Relaxed surfaces of Fe3As (P63/mmc)

Miller indices refer to the conventional cell with roughly a = 5.2 Å, c = 4.2 Å. A slab's termination, or an adsorbate's site, needn't be the most stable one. Unless it was free, the lattice is the bulk crystal's, which may come from another functional.

A (10-10) slab (6 As and 18 Fe atoms, net moment 49.3 μB), relaxed in r2SCAN:
24
Lattice="4.2921 0 0 0 5.2159 0 0 0 26.1856" pbc="T T F"
As 3.219 0 7.019
Fe 3.219 2.608 7.279
Fe 1.073 1.336 7.834
Fe 1.073 3.88 7.834
Fe 3.219 1.32 9.297
Fe 3.219 3.896 9.297
Fe 1.073 2.608 9.961
As 1.073 0 10.11
As 3.219 2.608 11.552
Fe 3.219 0 11.693
Fe 1.073 1.262 12.376
Fe 1.073 3.954 12.376
Fe 3.219 1.262 13.809
Fe 3.219 3.954 13.809
Fe 1.073 0 14.493
As 1.073 2.608 14.633
As 3.219 0 16.076
Fe 3.219 2.608 16.225
Fe 1.073 1.32 16.889
Fe 1.073 3.896 16.889
Fe 3.219 1.336 18.352
Fe 3.219 3.88 18.352
Fe 1.073 2.608 18.907
As 1.073 0 19.167

A (21-30) slab (14 As and 42 Fe atoms, net moment 116.3 μB), relaxed in r2SCAN:
56
Lattice="4.2921 0 0 0 13.8 0 0 0 27.0997" pbc="T T F"
Fe 3.219 10.49 7.222
Fe 1.073 9.172 7.544
As 3.219 12.961 7.84
Fe 1.073 11.475 8.213
Fe 3.219 8.482 8.74
As 1.073 7.014 8.852
Fe 3.219 1.408 8.987
Fe 1.073 0.08 9.106
As 3.219 3.842 9.484
Fe 3.219 10.871 9.54
Fe 1.073 2.455 9.938
Fe 1.073 9.438 9.876
Fe 3.219 6.35 10.325
Fe 3.219 13.35 10.471
Fe 1.073 4.997 10.599
As 1.073 11.854 10.766
Fe 3.219 1.961 11.332
As 3.219 8.892 11.265
Fe 1.073 7.302 11.443
Fe 1.073 0.559 11.538
Fe 3.219 4.5 11.994
Fe 3.219 11.328 12.254
As 1.073 2.98 12.512
Fe 1.073 9.911 12.474
Fe 3.219 6.843 12.822
As 3.219 0.043 13.049
Fe 1.073 5.444 13.097
Fe 1.073 12.298 13.308
Fe 3.219 9.387 13.792
Fe 3.219 2.442 14.002
As 1.073 7.843 14.05
Fe 1.073 1.043 14.278
As 3.219 4.906 14.587
Fe 3.219 11.775 14.626
Fe 1.073 10.358 14.845
Fe 1.073 3.385 15.105
Fe 3.219 7.327 15.562
Fe 3.219 0.583 15.656
Fe 1.073 5.925 15.768
As 1.073 12.794 15.835
As 3.219 9.831 16.334
Fe 3.219 2.889 16.501
Fe 1.073 8.335 16.628
Fe 1.073 1.536 16.775
Fe 3.219 5.431 17.162
Fe 3.219 12.248 17.223
As 1.073 4.044 17.615
Fe 1.073 10.815 17.56
Fe 3.219 7.805 17.994
Fe 1.073 6.477 18.113
As 3.219 0.872 18.247
Fe 1.073 13.203 18.36
Fe 3.219 10.211 18.886
As 1.073 8.724 19.26
Fe 3.219 12.513 19.556
Fe 1.073 11.195 19.878

A (0001) slab (6 As and 18 Fe atoms, net moment 50 μB), relaxed in r2SCAN:
24
Lattice="5.2159 0 0 -2.6079 4.5171 0 0 0 24.8702" pbc="T T F"
As 2.608 1.506 6.917
Fe 0 1.478 7.146
Fe -1.328 3.778 7.146
Fe 1.328 3.778 7.146
Fe 1.252 0.723 9.211
Fe 3.964 0.723 9.211
Fe 2.608 3.072 9.211
As 0 3.011 9.263
Fe 0 1.435 11.357
As 2.608 1.506 11.383
Fe -1.366 3.8 11.357
Fe 1.366 3.8 11.357
Fe 1.242 0.717 13.513
Fe 3.973 0.717 13.513
As 0 3.011 13.487
Fe 2.608 3.083 13.513
As 2.608 1.506 15.607
Fe 0 1.445 15.659
Fe -1.356 3.794 15.659
Fe 1.356 3.794 15.659
Fe 1.28 0.739 17.724
Fe 3.936 0.739 17.724
Fe 2.608 3.039 17.724
As 0 3.011 17.953

A (11-20) slab (8 As and 24 Fe atoms, net moment 66.9 μB), relaxed in r2SCAN:
32
Lattice="4.2921 0 0 0 9.0342 0 0 0 24.453" pbc="T T F"
Fe 3.219 0.657 7.304
Fe 1.073 8.377 7.304
As 3.219 2.957 8.223
As 1.073 6.077 8.223
Fe 1.073 1.521 8.424
Fe 3.219 7.514 8.424
Fe 1.073 3.836 9.579
Fe 3.219 5.198 9.579
Fe 3.219 0.717 9.66
Fe 1.073 8.317 9.66
Fe 3.219 3.06 10.826
Fe 1.073 5.975 10.826
As 1.073 1.492 11.008
As 3.219 7.542 11.008
Fe 1.073 3.811 12.062
Fe 3.219 5.223 12.062
Fe 3.219 0.706 12.391
Fe 1.073 8.329 12.391
As 3.219 3.025 13.445
As 1.073 6.009 13.445
Fe 1.073 1.458 13.627
Fe 3.219 7.577 13.627
Fe 1.073 3.8 14.793
Fe 3.219 5.234 14.793
Fe 3.219 0.681 14.874
Fe 1.073 8.353 14.874
Fe 3.219 2.996 16.029
Fe 1.073 6.038 16.029
As 1.073 1.56 16.23
As 3.219 7.474 16.23
Fe 1.073 3.86 17.149
Fe 3.219 5.175 17.149
